Relaxed surfaces of MnGeO4 (Cmmm)

Miller indices refer to the conventional cell with roughly a = 6.2 Å, b = 6.2 Å, c = 2.9 Å. A slab's termination, or an adsorbate's site, needn't be the most stable one. Unless it was free, the lattice is the bulk crystal's, which may come from another functional.

A (010) slab with H2O added as an adsorbate (8 Ge, 2 H, 8 Mn and 33 O atoms), relaxed in r2SCAN with the first 14 atoms held:
51
Lattice="5.7317 0 0 0 6.2143 0 0 0 26.0845" pbc="T T F"
O 1.427 3.111 5.857
O 4.293 3.111 5.857
O 2.86 1.164 6.934
O 5.726 1.164 6.934
O 2.86 5.058 6.934
O 5.726 5.058 6.934
Mn 2.86 3.111 6.96
Mn 5.726 3.111 6.96
Ge 1.427 0.004 7.249
Ge 4.293 0.004 7.249
O 1.427 3.111 8.285
O 4.293 3.111 8.285
O 1.427 0.004 9.044
O 4.292 0.004 9.044
Ge 1.427 3.107 10.117
Ge 4.292 3.107 10.126
O 2.857 1.895 10.212
O 5.726 1.895 10.213
Mn 2.858 0.007 10.296
Mn 5.727 0.007 10.296
O 2.858 4.32 10.251
O 5.728 4.32 10.252
O 1.427 0.028 11.476
O 4.292 0.024 11.475
O 1.427 3.034 12.114
O 4.291 3.039 12.107
Mn 0.007 3.07 13.297
Mn 2.846 3.07 13.299
O 2.853 4.963 13.289
O 5.73 4.962 13.287
O 2.863 1.163 13.423
O 5.725 1.163 13.42
Ge 4.293 6.159 13.438
Ge 1.427 6.165 13.464
O 4.295 3.142 14.508
O 1.424 3.113 14.582
O 1.424 6.039 15.303
O 4.295 6.006 15.289
Ge 4.289 3.028 16.276
O 2.901 1.814 16.452
O 5.677 1.814 16.458
Ge 1.43 2.986 16.467
Mn 2.879 6.112 16.586
Mn 5.707 6.114 16.589
O 2.878 4.163 16.702
O 5.71 4.154 16.742
O 1.428 0.03 17.739
O 4.293 6.173 17.718
H 1.437 1.458 18.353
O 1.494 2.487 18.448
H 0.708 2.784 18.922

A (010) slab with H2O added as an adsorbate (8 Ge, 2 H, 8 Mn and 33 O atoms), relaxed in r2SCAN with the first 14 atoms held:
51
Lattice="5.7317 0 0 0 6.2143 0 0 0 26.0845" pbc="T T F"
O 1.427 3.111 5.857
O 4.293 3.111 5.857
O 2.86 1.164 6.934
O 5.726 1.164 6.934
O 2.86 5.058 6.934
O 5.726 5.058 6.934
Mn 2.86 3.111 6.96
Mn 5.726 3.111 6.96
Ge 1.427 0.004 7.249
Ge 4.293 0.004 7.249
O 1.427 3.111 8.285
O 4.293 3.111 8.285
O 1.427 0.004 9.044
O 4.292 0.004 9.044
Ge 1.426 3.109 10.119
Ge 4.292 3.109 10.137
O 2.856 1.895 10.22
O 5.728 1.895 10.22
O 2.857 4.325 10.235
O 5.73 4.325 10.234
Mn 0 0.005 10.288
Mn 2.853 0.005 10.289
O 1.426 0.015 11.473
O 4.292 0.012 11.466
O 1.425 3.08 12.11
O 4.293 3.084 12.101
Mn 0.017 3.098 13.308
Mn 2.836 3.097 13.307
O 2.854 4.996 13.325
O 5.729 4.996 13.327
O 2.862 1.19 13.388
O 5.725 1.19 13.39
Ge 4.292 6.195 13.377
Ge 1.427 6.198 13.46
O 4.29 3.14 14.496
O 1.429 3.114 14.588
O 1.429 6.129 15.31
O 4.291 6.103 15.275
Ge 4.294 3.076 16.264
O 2.916 1.86 16.467
O 5.67 1.862 16.469
Mn 2.914 6.177 16.543
Mn 5.671 6.172 16.54
Ge 1.42 3.041 16.61
O 5.689 4.245 16.612
O 2.896 4.235 16.661
O 4.293 6.21 17.692
O 1.428 0.03 17.784
H 1.424 0.894 18.27
O 1.343 2.725 18.403
H 1.989 3.249 18.885

A (010) slab with NH3 added as an adsorbate (8 Ge, 3 H, 8 Mn, 1 N and 32 O atoms), relaxed in r2SCAN with the first 14 atoms held:
52
Lattice="5.7317 0 0 0 6.2143 0 0 0 26.0845" pbc="T T F"
O 1.427 3.111 5.857
O 4.293 3.111 5.857
O 2.86 1.164 6.934
O 5.726 1.164 6.934
O 2.86 5.058 6.934
O 5.726 5.058 6.934
Mn 2.86 3.111 6.96
Mn 5.726 3.111 6.96
Ge 1.427 0.004 7.249
Ge 4.293 0.004 7.249
O 1.427 3.111 8.285
O 4.293 3.111 8.285
O 1.427 0.004 9.044
O 4.292 0.004 9.044
Ge 1.427 3.111 10.137
Ge 4.292 3.111 10.118
O 2.862 1.895 10.234
O 5.721 1.896 10.234
O 2.864 4.325 10.222
O 5.723 4.326 10.222
Mn 2.865 0.001 10.29
Mn 5.72 0.001 10.29
O 1.427 6.208 11.468
O 4.292 6.206 11.475
O 1.427 3.131 12.1
O 4.292 3.136 12.11
O 2.866 1.219 13.331
O 5.721 1.219 13.332
Mn 2.885 3.118 13.307
Mn 5.7 3.118 13.307
Ge 1.426 0.021 13.385
O 2.857 5.025 13.389
O 5.725 5.025 13.388
Ge 4.292 0.017 13.463
O 1.426 3.073 14.49
O 4.292 3.102 14.592
O 1.426 0.109 15.281
O 4.292 0.079 15.314
Ge 1.427 3.133 16.249
O 0.06 4.347 16.478
O 2.798 4.347 16.475
Mn 0.042 0.039 16.552
Mn 2.809 0.038 16.552
O 0.029 1.974 16.649
Ge 4.292 3.177 16.631
O 2.819 1.974 16.653
O 1.426 0.002 17.706
O 4.29 6.162 17.784
H 4.287 5.233 18.242
N 4.294 3.58 18.489
H 3.493 3.174 18.96
H 5.114 3.204 18.951

A (010) slab with NH3 added as an adsorbate (8 Ge, 3 H, 8 Mn, 1 N and 32 O atoms), relaxed in r2SCAN with the first 14 atoms held:
52
Lattice="5.7317 0 0 0 6.2143 0 0 0 26.0845" pbc="T T F"
O 1.427 3.111 5.857
O 4.293 3.111 5.857
O 2.86 1.164 6.934
O 5.726 1.164 6.934
O 2.86 5.058 6.934
O 5.726 5.058 6.934
Mn 2.86 3.111 6.96
Mn 5.726 3.111 6.96
Ge 1.427 0.004 7.249
Ge 4.293 0.004 7.249
O 1.427 3.111 8.285
O 4.293 3.111 8.285
O 1.427 0.004 9.044
O 4.292 0.004 9.044
Ge 1.427 3.112 10.126
Ge 4.293 3.112 10.115
O 2.861 1.899 10.237
O 5.723 1.899 10.237
O 2.862 4.325 10.225
O 5.724 4.325 10.225
Mn 2.861 0.003 10.296
Mn 5.724 0.003 10.296
O 1.427 6.211 11.476
O 4.293 6.209 11.476
O 1.427 3.133 12.102
O 4.293 3.135 12.11
O 2.865 1.227 13.33
O 5.722 1.227 13.33
Mn 2.876 3.122 13.293
Mn 5.71 3.122 13.293
Ge 1.427 0.022 13.439
O 2.86 5.023 13.378
O 5.723 5.023 13.378
Ge 4.293 0.02 13.462
O 1.427 3.095 14.495
O 4.293 3.107 14.587
O 1.427 0.081 15.29
O 4.293 0.068 15.304
Ge 1.427 3.14 16.255
Ge 4.293 3.153 16.484
O 0.04 4.328 16.545
O 2.817 4.329 16.542
Mn 0.008 0.04 16.593
Mn 2.845 0.039 16.593
O 0.026 1.979 16.648
O 2.824 1.98 16.65
O 1.427 0.017 17.734
O 4.292 6.208 17.74
N 4.292 3.392 18.532
H 4.292 4.415 18.648
H 3.469 2.976 18.951
H 5.115 2.976 18.951

A (010) slab (8 Ge, 8 Mn and 32 O atoms), relaxed in r2SCAN with the first 14 atoms held:
48
Lattice="5.7317 0 0 0 6.2143 0 0 0 26.0845" pbc="T T F"
O 1.427 3.111 5.857
O 4.293 3.111 5.857
O 2.86 1.164 6.934
O 5.726 1.164 6.934
O 2.86 5.058 6.934
O 5.726 5.058 6.934
Mn 2.86 3.111 6.96
Mn 5.726 3.111 6.96
Ge 1.427 0.004 7.249
Ge 4.293 0.004 7.249
O 1.427 3.111 8.285
O 4.293 3.111 8.285
O 1.427 0.004 9.044
O 4.292 0.004 9.044
Ge 1.427 3.112 10.117
Ge 4.293 3.112 10.116
O 2.859 1.9 10.233
O 5.725 1.9 10.233
O 2.86 4.324 10.232
O 5.726 4.324 10.232
Mn 2.86 0.005 10.299
Mn 5.725 0.005 10.299
O 1.427 0.005 11.479
O 4.292 0.005 11.479
O 1.427 3.114 12.105
O 4.292 3.114 12.105
Mn 2.86 3.114 13.285
Mn 5.725 3.114 13.285
O 2.86 1.219 13.351
O 5.726 1.219 13.351
O 2.859 5.009 13.353
O 5.725 5.009 13.353
Ge 1.427 0.007 13.468
Ge 4.292 0.007 13.467
O 1.427 3.114 14.54
O 4.293 3.114 14.54
O 1.427 0.009 15.299
O 4.293 0.009 15.299
Ge 1.427 3.116 16.334
Ge 4.293 3.116 16.334
Mn 2.86 0.009 16.624
Mn 5.725 0.009 16.624
O 2.86 4.276 16.649
O 5.726 4.276 16.649
O 2.859 1.956 16.651
O 5.725 1.956 16.651
O 1.427 0.009 17.726
O 4.292 0.009 17.726
